Relaxed surfaces of Ba3Pb2B3O9Br (C2221)

Miller indices refer to the conventional cell with roughly a = 10.6 Å, b = 14.2 Å, c = 8.2 Å. A slab's termination, or an adsorbate's site, needn't be the most stable one. Unless it was free, the lattice is the bulk crystal's, which may come from another functional.

A (010) slab (12 B, 12 Ba, 4 Br, 36 O and 8 Pb atoms), relaxed in r2SCAN+rVV10 with the first 29 atoms held:
72
Lattice="8.099 0 0 0 10.4854 0 0 0 29.8473" pbc="T T F"
O 6.877 1.929 13.197
O 5.271 8.557 13.197
O 4.05 0.114 13.265
B 0 1.262 13.265
O 1.222 1.929 13.332
Ba 4.05 2.737 13.265
Ba 0 7.749 13.265
O 2.828 8.557 13.332
B 4.05 9.224 13.265
O 0 10.372 13.265
Br 6.074 5.243 14.544
Pb 0.684 3.679 14.924
Pb 3.366 6.807 14.924
Ba 2.025 0 15.347
Ba 6.074 0 15.383
O 2.895 3.819 15.549
O 1.155 6.667 15.549
O 4.097 1.772 15.931
O 8.052 8.713 15.931
O 0.093 1.715 16.005
O 3.957 8.77 16.005
B 3.711 3.03 16.335
B 0.338 7.455 16.335
B 7.761 2.212 17.218
B 4.388 8.273 17.218
O 4.142 3.528 17.548
O 8.006 6.958 17.548
O 0.047 3.471 17.622
O 4.003 7.015 17.622
Pb 3.4 1.085 7.907
O 3.231 9.367 8.503
O 1.41 1.488 8.689
O 4.076 3.571 8.745
Ba 6.144 5.315 8.702
Ba 2.099 5.396 8.764
O 4.1 7.093 8.91
O 0.164 3.586 9.004
O 0.094 6.906 8.999
B 3.862 8.417 9.249
B 0.493 2.285 9.321
B 4.459 2.919 9.888
O 4.142 1.574 10.077
B 7.763 7.448 10.171
O 7.983 1.724 10.454
O 4.236 8.791 10.554
O 0.044 8.643 10.723
O 5.179 3.596 10.865
O 6.853 6.656 10.931
Ba 1.981 10.374 10.975
Ba 6.136 10.464 11.205
Pb 7.4 3.615 11.59
Pb 4.704 6.873 11.635
Br 1.995 5.198 12.086
O 6.984 1.416 18.04
O 5.25 9.013 18.018
Ba 2.066 5.186 18.216
Ba 6.083 5.222 18.151
Pb 7.453 9.051 18.506
Pb 4.442 1.667 18.879
O 8.08 5.226 19.988
O 2.957 3.239 20.065
O 5.363 3.306 20.121
O 4.126 5.349 20.141
Ba 8.003 2.691 20.237
B 4.111 3.981 20.2
B 0.094 6.519 20.309
Ba 4.097 7.776 20.291
O 7.057 7.385 20.431
O 1.303 7.161 20.582
Br 1.921 10.457 20.817
Br 6.108 10.454 21.431
Pb 0.182 8.551 22.027

A (011) slab (18 B, 18 Ba, 6 Br, 54 O and 12 Pb atoms), relaxed in r2SCAN+rVV10 with the first 42 atoms held:
108
Lattice="10.4854 0 0 0 16.2148 0 0 0 27.256" pbc="T T F"
Pb 1.564 15.119 11.541
O 3.528 13.887 11.569
B 3.03 12.621 11.802
B 8.273 13.724 11.946
Pb 6.807 11.226 12.207
O 8.77 12.458 12.179
O 3.471 4.309 12.256
O 6.958 4.443 12.34
O 1.772 12.463 12.337
O 9.061 14.813 12.261
B 2.212 4.851 12.387
Br 5.243 8.01 12.513
O 8.557 9.578 12.536
O 7.172 1.354 12.603
Ba 0 7.283 12.932
Ba 5.243 15.422 12.914
Pb 8.921 3.801 13.392
O 1.424 4.578 13.488
Ba 2.506 2.023 13.628
O 5.129 2.023 13.628
B 6.505 2.023 13.628
O 0.114 10.13 13.628
Ba 2.737 10.13 13.628
B 9.224 10.13 13.628
O 1.424 15.682 13.768
Pb 8.921 0.244 13.864
Ba 5.243 4.838 14.342
Ba 0 12.977 14.324
O 7.172 2.691 14.653
O 8.557 10.682 14.72
Br 5.243 12.25 14.743
O 1.772 7.797 14.919
B 2.212 15.409 14.869
O 6.958 15.817 14.916
O 9.061 5.447 14.995
Pb 6.807 9.035 15.049
O 3.471 15.951 15
O 8.77 7.802 15.077
B 8.273 6.536 15.31
B 3.03 7.639 15.454
Pb 1.564 5.141 15.715
O 3.528 6.373 15.687
Pb 1.788 1.048 8.252
O 1.498 3.509 8.259
B 2.809 3.539 8.643
O 3.487 2.311 8.711
O 5.52 11.479 8.734
Br 9.749 13.965 8.945
O 3.509 4.631 9.061
O 1.673 7.398 9.132
O 3.196 15.762 9.324
Ba 0.094 5.276 9.444
B 6.171 10.474 9.372
Pb 3.444 10.267 9.458
Ba 5.09 13.757 9.476
O 5.434 9.289 9.587
O 7.426 10.56 9.953
O 7.087 5.242 10.07
Pb 3.508 6.532 10.149
B 1.063 8.207 10.066
O 5.34 0.183 10.23
O 10.175 8.169 10.203
B 3.95 0.187 10.296
Ba 7.57 7.901 10.333
Ba 7.938 0.074 10.368
Ba 5.147 3.119 10.701
Ba 10.202 10.915 10.727
Br 0.079 1.952 10.812
O 1.8 9.037 10.914
B 7.62 5.096 11.298
O 1.731 5.744 11.438
O 3.788 11.531 11.367
O 7.011 13.917 11.419
O 3.331 0.631 11.451
O 8.883 5.615 11.621
O 8.883 14.645 15.635
O 3.331 3.414 15.805
O 7.011 6.343 15.837
O 1.731 14.516 15.818
O 3.788 8.729 15.889
B 7.62 15.164 15.958
O 1.8 11.223 16.342
Br 0.079 2.094 16.444
Ba 10.202 9.345 16.529
Ba 5.147 0.926 16.555
Ba 7.938 3.972 16.888
Ba 7.57 12.359 16.923
B 3.95 3.859 16.96
O 5.34 3.863 17.026
O 10.175 12.092 17.053
Pb 3.508 13.728 17.107
B 1.063 12.054 17.19
O 7.087 15.018 17.186
O 7.426 9.7 17.303
O 5.434 10.971 17.669
Ba 5.09 6.503 17.78
Pb 3.444 9.994 17.798
Ba 0.094 14.984 17.812
O 3.196 4.498 17.932
B 6.171 9.786 17.884
O 1.673 12.862 18.124
O 3.509 15.629 18.195
Br 9.749 6.295 18.311
O 3.487 1.734 18.545
O 5.52 8.781 18.522
B 2.809 0.506 18.613
O 1.498 0.536 18.997
Pb 1.788 2.997 19.004

A (110) slab (12 B, 12 Ba, 4 Br, 36 O and 8 Pb atoms), relaxed in r2SCAN+rVV10 with the first 35 atoms held:
72
Lattice="8.099 0 0 0 8.7646 0 0 0 32.3679" pbc="T T F"
O 8.052 1.72 12.87
O 3.957 1.814 12.869
Br 2.025 5.247 13.292
O 5.204 3.59 13.832
Pb 3.366 8.537 13.796
B 4.388 2.488 13.993
B 0.338 1.291 14.121
O 1.155 0.19 14.282
Pb 7.415 4.007 14.318
Br 6.074 7.297 14.822
O 8.006 1.966 15.245
O 4.003 2.059 15.243
Ba 4.05 4.773 16.065
Pb 0.684 6.666 16.303
O 2.895 7.251 16.564
O 6.877 4.236 16.672
O 1.222 4.344 16.753
Ba 2.025 1.438 16.991
Ba 6.074 1.467 17.013
B 0 3.891 17.247
B 3.711 7.409 17.666
O 4.142 8.679 17.993
O 0.047 8.704 18.083
O 4.05 3.204 18.167
O 0 3.068 18.349
O 4.097 6.333 18.433
O 0.093 6.358 18.523
B 7.761 7.628 18.85
B 4.05 2.381 19.269
Ba 2.025 4.805 19.504
Ba 6.074 4.834 19.525
O 5.271 1.928 19.764
O 2.828 2.036 19.844
O 6.944 7.786 19.952
Pb 4.733 8.371 20.214
Pb 0.737 3.827 7.822
O 7.01 1.619 8.347
O 1.333 1.763 8.447
O 2.62 4.893 8.453
Ba 6.122 7.948 8.789
B 0.098 1.295 8.897
Ba 2.113 7.636 8.956
B 3.647 4.96 9.358
O 4.301 6.196 9.477
O 8.027 6.302 9.708
O 4.101 0.588 9.776
O 0.071 3.901 9.948
O 0.137 0.432 9.993
O 4.006 3.991 10.269
B 7.726 5.142 10.377
B 4.144 8.603 10.917
Ba 6.062 2.363 10.986
Ba 2.079 2.328 11.056
O 5.381 8.215 11.415
O 6.963 5.162 11.532
O 2.925 8.197 11.476
Pb 4.758 5.763 11.828
Ba 8.015 7.74 12.163
Ba 0.021 1.574 20.43
O 4.061 4.191 21.099
O 7.85 4.732 21.44
Br 1.873 7.772 21.474
O 5.131 6.082 22.035
O 1.288 3.12 22.174
B 4.503 4.881 22.207
Pb 3.396 2.355 22.309
B 0.659 4.316 22.431
Pb 7.273 6.701 22.585
O 4.175 4.369 23.435
O 0.882 5.15 23.486
Ba 3.026 6.396 24.198
Br 5.213 8.716 24.399

A (011) slab (18 B, 18 Ba, 6 Br, 54 O and 12 Pb atoms), relaxed in r2SCAN+rVV10 with the first 42 atoms held:
108
Lattice="10.4854 0 0 0 16.2148 0 0 0 27.256" pbc="T T F"
Pb 6.807 4.989 11.541
O 8.77 3.757 11.569
B 8.273 2.491 11.802
B 3.03 3.594 11.946
Pb 1.564 1.096 12.207
O 3.528 2.328 12.179
O 7.015 2.333 12.337
O 3.819 4.683 12.261
O 8.713 10.394 12.256
O 1.715 10.528 12.34
B 7.455 10.936 12.387
Br 0 14.095 12.513
O 3.314 15.663 12.536
O 1.929 7.439 12.603
Ba 0 5.292 12.914
Ba 5.243 13.368 12.932
Pb 3.679 9.886 13.392
O 6.667 10.663 13.488
B 3.981 0 13.628
O 5.356 0 13.628
Ba 7.979 0 13.628
B 1.262 8.107 13.628
Ba 7.749 8.107 13.628
O 10.372 8.107 13.628
O 6.667 5.552 13.768
Pb 3.679 6.329 13.864
Ba 5.243 2.847 14.324
Ba 0 10.923 14.342
O 3.314 0.552 14.72
Br 0 2.12 14.743
O 1.929 8.776 14.653
B 7.455 5.279 14.869
O 1.715 5.687 14.916
O 7.015 13.882 14.919
O 8.713 5.821 15
O 3.819 11.532 14.995
Pb 1.564 15.119 15.049
O 3.528 13.887 15.077
B 3.03 12.621 15.31
B 8.273 13.724 15.454
Pb 6.807 11.226 15.715
O 8.77 12.458 15.687
O 2.874 10.791 8.068
Pb 0.907 11.793 8.109
O 0.824 9.652 8.419
B 2.219 9.661 8.623
O 0.089 1.366 8.706
Br 3.941 3.644 8.829
O 6.53 13.148 9.094
B 0.82 0.403 9.346
Pb 8.674 0.268 9.423
Ba 0.062 3.783 9.402
O 8.597 5.442 9.386
O 2.849 8.801 9.422
Ba 5.003 10.849 9.552
O 0.135 15.4 9.551
O 2.058 0.581 9.922
B 6.201 14.149 9.971
Ba 2.827 6.385 10.249
O 4.952 14.639 10.158
B 9.223 6.18 10.306
O 0.153 6.335 10.295
Pb 8.497 12.787 10.258
O 1.277 11.786 10.357
Ba 2.42 14.243 10.401
Ba 5.006 0.997 10.665
O 7.245 14.624 10.838
Ba 0.009 8.944 10.895
Br 5.538 8.052 11.155
O 8.995 1.355 11.397
B 2.146 11.385 11.351
O 6.904 11.758 11.416
O 3.45 11.867 11.413
O 1.73 3.734 11.528
O 8.589 6.681 11.458
O 1.73 12.481 15.728
O 3.45 4.347 15.843
O 6.904 4.456 15.84
O 8.589 9.534 15.798
B 2.146 4.83 15.905
O 8.995 14.86 15.859
Br 5.538 8.163 16.101
O 7.245 1.59 16.418
Ba 0.009 7.271 16.361
Ba 5.006 15.217 16.591
Ba 2.42 1.972 16.855
O 1.277 4.428 16.899
B 9.223 10.034 16.95
Pb 8.497 3.428 16.998
Ba 2.827 9.83 17.007
O 0.153 9.88 16.961
O 4.952 1.576 17.098
B 6.201 2.066 17.285
O 2.058 15.634 17.334
O 0.135 0.814 17.705
Ba 5.003 5.365 17.704
O 2.849 7.414 17.834
Pb 8.674 15.947 17.833
O 8.597 10.773 17.87
Ba 0.062 12.432 17.854
B 0.82 15.812 17.91
O 6.53 3.066 18.162
Br 3.941 12.571 18.427
B 2.219 6.554 18.633
O 0.089 14.849 18.55
O 0.824 6.563 18.837
Pb 0.907 4.422 19.147
O 2.874 5.423 19.188

A (110) slab (12 B, 12 Ba, 4 Br, 36 O and 8 Pb atoms), relaxed in r2SCAN+rVV10:
72
Lattice="8.099 0 0 0 8.7646 0 0 0 33.0554" pbc="T T F"
O 5.783 2.71 7.554
B 4.813 2.435 8.296
Pb 7.985 3.365 8.405
Br 5.65 7.48 9.112
O 3.913 2.309 9.176
O 0.1 1.642 9.514
Ba 4.101 4.92 10.243
Pb 0.476 6.642 10.313
O 6.915 4.109 10.461
O 1.203 4.349 10.733
O 2.646 7.189 10.924
Ba 2.05 1.331 11.058
Ba 6.147 1.36 11.053
B 8.073 3.851 11.202
B 3.618 7.384 11.877
O 4.069 3.208 12.198
O 4.101 8.644 12.155
O 0.011 8.694 12.212
O 8.029 3.14 12.372
O 7.981 6.324 12.469
O 4.118 6.301 12.58
B 7.681 7.601 12.921
B 4.033 2.397 13.31
Ba 1.96 4.831 13.505
Ba 6.035 4.799 13.671
O 5.236 1.95 13.855
O 2.791 2.088 13.869
O 6.947 7.739 14.079
Pb 4.745 8.376 14.346
Ba 8.097 1.503 14.494
O 8.056 4.202 15.326
O 3.87 4.335 15.355
Br 2.002 7.695 15.709
Pb 3.342 2.268 16.218
O 5.19 6.075 16.288
B 4.353 4.991 16.47
B 0.303 3.773 16.585
O 1.14 2.689 16.768
Pb 7.391 6.497 16.838
Br 6.051 1.07 17.347
O 7.919 4.43 17.701
O 4.007 4.563 17.73
Ba 4.047 7.262 18.562
Pb 0.696 0.389 18.71
O 2.898 1.026 18.976
O 6.84 6.676 19.187
O 1.186 6.815 19.2
Ba 1.985 3.965 19.385
Ba 6.009 3.933 19.55
B 8.082 6.367 19.746
B 3.632 1.163 20.134
O 0.068 2.463 20.475
O 3.931 2.441 20.586
O 3.979 5.625 20.683
O 4.06 0.07 20.843
O 0.052 0.121 20.9
O 0.019 5.557 20.858
B 7.667 1.381 21.178
B 4.024 4.913 21.853
Ba 2.097 7.404 22.003
Ba 6.099 7.434 21.997
O 6.696 1.575 22.132
O 5.252 4.416 22.322
O 2.866 4.655 22.594
Pb 4.525 2.122 22.742
Ba 0.052 3.845 22.812
O 4.15 7.122 23.542
Br 1.6 1.284 23.943
O 7.963 6.455 23.879
Pb 3.936 5.4 24.65
B 0.764 6.329 24.759
O 1.733 6.055 25.501

A (110) slab (18 B, 18 Ba, 6 Br, 54 O and 12 Pb atoms), relaxed in r2SCAN+rVV10 with the first 45 atoms held:
108
Lattice="8.099 0 0 0 8.7646 0 0 0 40.7706" pbc="T T F"
O 8.006 1.966 15.245
O 4.003 2.059 15.243
Ba 4.05 4.773 16.065
Pb 0.684 6.666 16.303
O 2.895 7.251 16.564
O 6.877 4.236 16.672
O 1.222 4.344 16.753
Ba 2.025 1.438 16.991
Ba 6.074 1.467 17.013
B 0 3.891 17.247
B 3.711 7.409 17.666
O 4.142 8.679 17.993
O 0.047 8.704 18.083
O 4.05 3.204 18.167
O 0 3.068 18.349
O 4.097 6.333 18.433
O 0.093 6.358 18.523
B 7.761 7.628 18.85
B 4.05 2.381 19.269
Ba 2.025 4.805 19.504
Ba 6.074 4.834 19.525
O 5.271 1.928 19.764
O 2.828 2.036 19.844
O 6.944 7.786 19.952
Pb 4.733 8.371 20.214
Ba 0 1.499 20.451
O 8.052 4.213 21.273
O 3.957 4.306 21.272
Br 2.025 7.739 21.694
Pb 3.366 2.265 22.198
O 5.204 6.082 22.235
B 4.388 4.981 22.396
B 0.338 3.784 22.523
O 1.155 2.682 22.685
Pb 7.415 6.5 22.721
Br 6.074 1.025 23.225
O 8.006 4.458 23.647
O 4.003 4.552 23.646
Ba 4.05 7.265 24.468
Pb 0.684 0.394 24.705
O 2.895 0.978 24.967
O 6.877 6.728 25.075
O 1.222 6.836 25.156
Ba 2.025 3.931 25.394
Ba 6.074 3.96 25.415
Pb 0.748 3.797 7.841
O 7.02 1.585 8.368
O 1.343 1.734 8.472
O 2.629 4.868 8.465
Ba 6.131 7.914 8.816
B 0.108 1.264 8.921
Ba 2.124 7.609 8.993
B 3.65 4.933 9.375
O 4.31 6.165 9.496
O 8.038 6.279 9.74
O 4.11 0.556 9.813
O 0.148 0.405 10.019
O 0.081 3.876 9.967
O 3.998 3.966 10.292
B 7.735 5.115 10.401
Ba 6.061 2.341 10.976
B 4.159 8.571 10.957
Ba 2.085 2.291 11.08
O 5.402 8.186 11.444
O 2.948 8.155 11.519
O 6.964 5.13 11.551
Pb 4.752 5.731 11.853
Ba 7.996 7.717 12.195
O 8.029 1.747 12.865
O 3.988 1.77 12.869
Br 2.02 5.231 13.301
O 5.164 3.61 13.814
Pb 3.379 8.518 13.857
B 4.385 2.479 13.983
B 0.332 1.309 14.106
O 1.15 0.205 14.256
Pb 7.402 3.983 14.292
Br 6.047 7.299 14.93
B 0.003 6.396 25.655
B 3.687 1.125 26.084
O 4.154 2.382 26.397
O 4.069 5.686 26.543
O 8.092 2.516 26.617
O 0.012 5.607 26.783
O 4.013 0.044 26.861
O 0.13 0.151 26.931
B 7.764 1.39 27.333
B 4.11 4.86 27.652
Ba 6.063 7.412 27.787
Ba 2.04 7.239 27.935
O 5.367 4.411 28.09
O 2.933 4.425 28.22
O 6.921 1.463 28.445
Pb 4.606 2.186 28.645
Ba 7.97 4.108 28.874
O 4.16 6.629 29.45
O 7.727 7.246 29.831
Br 1.804 1.579 29.857
O 1.319 5.74 30.393
O 4.989 8.645 30.408
B 4.488 7.382 30.556
Pb 3.371 4.881 30.732
B 0.63 6.885 30.75
Pb 7.179 0.482 30.88
O 4.148 6.871 31.786
O 0.906 7.705 31.792
Ba 3.03 0.188 32.504
Br 5.203 2.564 32.698

A (010) slab (18 B, 18 Ba, 6 Br, 54 O and 12 Pb atoms), relaxed in r2SCAN+rVV10 with the first 43 atoms held:
108
Lattice="8.099 0 0 0 10.4854 0 0 0 36.8709" pbc="T T F"
Br 6.074 5.243 14.544
Pb 0.684 3.679 14.924
Pb 3.366 6.807 14.924
Ba 2.025 0 15.347
Ba 6.074 0 15.383
O 2.895 3.819 15.549
O 1.155 6.667 15.549
O 4.097 1.772 15.931
O 8.052 8.713 15.931
O 0.093 1.715 16.005
O 3.957 8.77 16.005
B 3.711 3.03 16.335
B 0.338 7.455 16.335
B 7.761 2.212 17.218
B 4.388 8.273 17.218
O 4.142 3.528 17.548
O 8.006 6.958 17.548
O 0.047 3.471 17.622
O 4.003 7.015 17.622
O 6.944 1.424 18.004
O 5.204 9.061 18.004
Ba 2.025 5.243 18.17
Ba 6.074 5.243 18.206
Pb 4.733 1.564 18.629
Pb 7.415 8.921 18.629
Br 2.025 0 19.009
O 5.271 3.314 20.221
O 6.877 7.172 20.221
Ba 0 2.506 20.288
B 4.05 3.981 20.288
O 0 5.129 20.288
O 4.05 5.356 20.288
B 0 6.505 20.288
Ba 4.05 7.979 20.288
O 2.828 3.314 20.356
O 1.222 7.172 20.356
Br 6.074 0 21.568
Pb 3.366 1.564 21.947
Pb 0.684 8.921 21.947
Ba 2.025 5.243 22.371
Ba 6.074 5.243 22.407
O 1.155 1.424 22.572
O 2.895 9.061 22.572
Pb 3.398 1.082 7.905
O 3.222 9.363 8.508
O 1.408 1.496 8.678
O 4.074 3.573 8.748
Ba 6.138 5.314 8.72
Ba 2.093 5.397 8.761
O 4.092 7.093 8.929
O 0.159 3.59 9.01
O 0.089 6.906 9.009
B 0.496 2.289 9.322
B 3.86 8.42 9.256
B 4.457 2.914 9.886
O 4.139 1.569 10.07
B 7.755 7.45 10.179
O 7.996 1.724 10.459
O 4.247 8.807 10.554
O 0.036 8.644 10.732
O 5.177 3.583 10.87
O 6.841 6.661 10.938
Ba 1.983 10.366 10.972
Ba 6.145 10.477 11.21
Pb 7.399 3.601 11.605
Pb 4.695 6.902 11.655
Br 1.989 5.209 12.079
O 4.039 0.152 13.224
O 6.891 1.893 13.197
Ba 4.017 2.73 13.242
O 5.284 8.607 13.219
B 0.031 1.247 13.272
O 1.233 1.949 13.323
Ba 8.068 7.737 13.265
O 2.848 8.568 13.321
B 4.048 9.264 13.253
O 0.045 10.364 13.296
O 4.032 6.968 22.804
O 8.097 3.49 23.02
O 0.087 6.913 23.029
O 4.011 3.536 23.105
B 3.75 8.221 23.283
B 0.396 2.216 23.41
B 4.454 2.972 24.285
B 7.762 7.356 24.276
O 4.294 8.677 24.454
O 0.027 1.756 24.649
O 3.98 1.749 24.683
O 0.051 8.617 24.685
O 5.353 3.648 25.1
O 7.002 6.537 25.079
Ba 2.127 10.358 25.218
Ba 6.155 10.467 25.175
Pb 7.535 3.832 25.571
Pb 4.498 6.851 25.859
O 3.027 8.424 27.007
O 0.058 10.425 27.009
O 4.191 0.046 27.132
O 5.426 8.489 27.091
B 4.179 9.166 27.17
Ba 4.136 2.484 27.341
Ba 8.049 7.892 27.278
B 0.171 1.226 27.372
O 7.135 2.086 27.509
O 1.379 1.854 27.683
Br 1.985 5.185 27.897
Br 6.139 5.174 28.471
Pb 0.23 3.259 29.089

A (011) slab (30 B, 30 Ba, 10 Br, 90 O and 20 Pb atoms), relaxed in r2SCAN+rVV10 with the first 66 atoms held:
180
Lattice="10.4854 0 0 0 16.2148 0 0 0 34.2723" pbc="T T F"
O 1.424 15.682 13.768
Pb 8.921 0.244 13.864
Ba 5.243 4.838 14.342
Ba 0 12.977 14.324
O 7.172 2.691 14.653
O 8.557 10.682 14.72
Br 5.243 12.25 14.743
O 1.772 7.797 14.919
B 2.212 15.409 14.869
O 6.958 15.817 14.916
O 9.061 5.447 14.995
Pb 6.807 9.035 15.049
O 3.471 15.951 15
O 8.77 7.802 15.077
B 8.273 6.536 15.31
B 3.03 7.639 15.454
Pb 1.564 5.141 15.715
O 3.528 6.373 15.687
O 7.015 6.379 15.845
O 3.819 8.728 15.769
O 8.713 14.439 15.764
O 1.715 14.573 15.848
B 7.455 14.981 15.896
Br 0 1.926 16.021
O 3.314 3.493 16.044
O 1.929 11.484 16.111
Ba 5.243 1.199 16.44
Ba 0 9.337 16.422
Pb 3.679 13.932 16.9
O 6.667 14.708 16.996
B 3.981 4.045 17.136
O 5.356 4.045 17.136
Ba 7.979 4.045 17.136
B 1.262 12.153 17.136
Ba 7.749 12.153 17.136
O 10.372 12.153 17.136
O 6.667 9.597 17.276
Pb 3.679 10.374 17.372
Ba 5.243 6.892 17.832
Ba 0 14.968 17.85
O 3.314 4.597 18.228
O 1.929 12.821 18.161
Br 0 6.165 18.251
O 7.015 1.712 18.427
B 7.455 9.324 18.377
O 1.715 9.732 18.425
O 8.713 9.866 18.509
O 3.819 15.577 18.503
O 3.528 1.718 18.585
Pb 1.564 2.95 18.557
B 3.03 0.451 18.818
B 8.273 1.554 18.963
O 8.77 0.288 19.195
Pb 6.807 15.271 19.223
O 9.061 2.643 19.278
O 3.471 8.354 19.272
O 1.772 0.294 19.353
O 6.958 8.488 19.356
B 2.212 8.897 19.404
Br 5.243 12.056 19.529
O 7.172 5.399 19.62
O 8.557 13.624 19.552
Ba 5.243 3.253 19.93
Ba 0 11.329 19.948
Pb 8.921 7.847 20.408
O 1.424 8.624 20.504
Pb 2.438 0.972 7.628
O 1.557 3.011 8.215
O 3.844 2.45 8.481
B 2.814 3.369 8.666
O 5.541 11.44 8.656
Br 9.802 13.946 8.98
O 1.677 7.366 9.167
Pb 3.425 10.228 9.244
B 6.168 10.45 9.336
O 3.173 15.859 9.299
O 3.012 4.508 9.38
Ba 0.368 5.073 9.597
O 5.418 9.292 9.634
Ba 5.016 13.683 9.563
O 7.435 10.536 9.906
Pb 3.592 6.59 10.1
B 1.091 8.218 10.085
O 5.315 0.202 10.245
O 6.91 5.275 10.156
B 3.941 0.247 10.296
O 10.218 8.192 10.299
Ba 7.91 0.062 10.377
Ba 7.576 7.866 10.411
Ba 5.143 3.143 10.778
O 1.88 9.108 10.827
Ba 10.171 10.939 10.761
Br 10.475 1.979 10.976
O 3.687 11.654 11.017
B 7.601 5.057 11.297
O 3.305 0.713 11.433
O 6.905 13.955 11.401
Pb 1.508 15.299 11.42
O 8.891 5.566 11.509
O 1.964 5.998 11.586
B 2.874 12.617 11.618
O 3.368 13.918 11.615
B 8.139 13.732 11.976
Pb 6.745 11.145 12.093
O 1.67 12.311 12.182
O 8.578 12.458 12.268
O 8.964 14.796 12.285
O 3.499 4.328 12.408
O 7.035 4.348 12.355
B 2.316 5 12.479
O 7.184 1.338 12.615
O 8.428 9.57 12.576
Br 5.086 7.739 12.66
Ba 10.46 7.238 12.983
Ba 5.152 15.463 13
Pb 8.982 3.753 13.408
Ba 2.706 10.064 13.408
O 1.377 4.675 13.452
O 0.06 10.1 13.537
O 5.134 2.022 13.634
B 6.504 2.032 13.629
Ba 2.491 2.071 13.65
B 9.176 10.12 13.623
Ba 2.491 6.019 20.622
O 5.134 6.069 20.639
B 6.504 6.059 20.643
B 9.176 14.185 20.649
O 0.06 14.205 20.736
O 1.377 3.415 20.82
Pb 8.982 4.338 20.865
Ba 2.706 14.241 20.864
Ba 10.46 0.853 21.289
Ba 5.152 8.842 21.272
Br 5.086 0.352 21.612
O 7.184 6.752 21.658
O 8.428 14.735 21.696
B 2.316 3.09 21.793
O 7.035 3.742 21.917
O 3.499 3.762 21.865
O 8.964 9.509 21.987
O 8.578 11.847 22.004
O 1.67 11.995 22.09
Pb 6.745 13.16 22.179
B 8.139 10.573 22.297
O 1.964 2.093 22.687
O 3.368 10.387 22.658
B 2.874 11.688 22.654
O 8.891 2.525 22.764
O 3.305 7.377 22.839
Pb 1.508 9.006 22.852
O 6.905 10.351 22.872
B 7.601 3.033 22.975
Br 10.475 6.112 23.296
O 3.687 12.651 23.255
O 1.88 15.197 23.445
Ba 5.143 4.947 23.494
Ba 10.171 13.367 23.512
Ba 7.576 0.224 23.862
Ba 7.91 8.028 23.895
B 3.941 7.843 23.976
O 5.315 7.888 24.028
O 10.218 16.114 23.974
O 6.91 2.816 24.117
Pb 3.592 1.501 24.172
B 1.091 16.087 24.187
O 7.435 13.77 24.367
O 5.418 15.014 24.639
Ba 0.368 3.018 24.675
Ba 5.016 10.623 24.709
O 3.012 3.582 24.892
B 6.168 13.855 24.936
O 3.173 8.446 24.974
Pb 3.425 14.077 25.028
O 1.677 0.725 25.105
Br 9.802 10.359 25.292
B 2.814 4.722 25.606
O 5.541 12.866 25.617
O 3.844 5.64 25.791
O 1.557 5.08 26.058
Pb 2.438 7.119 26.644
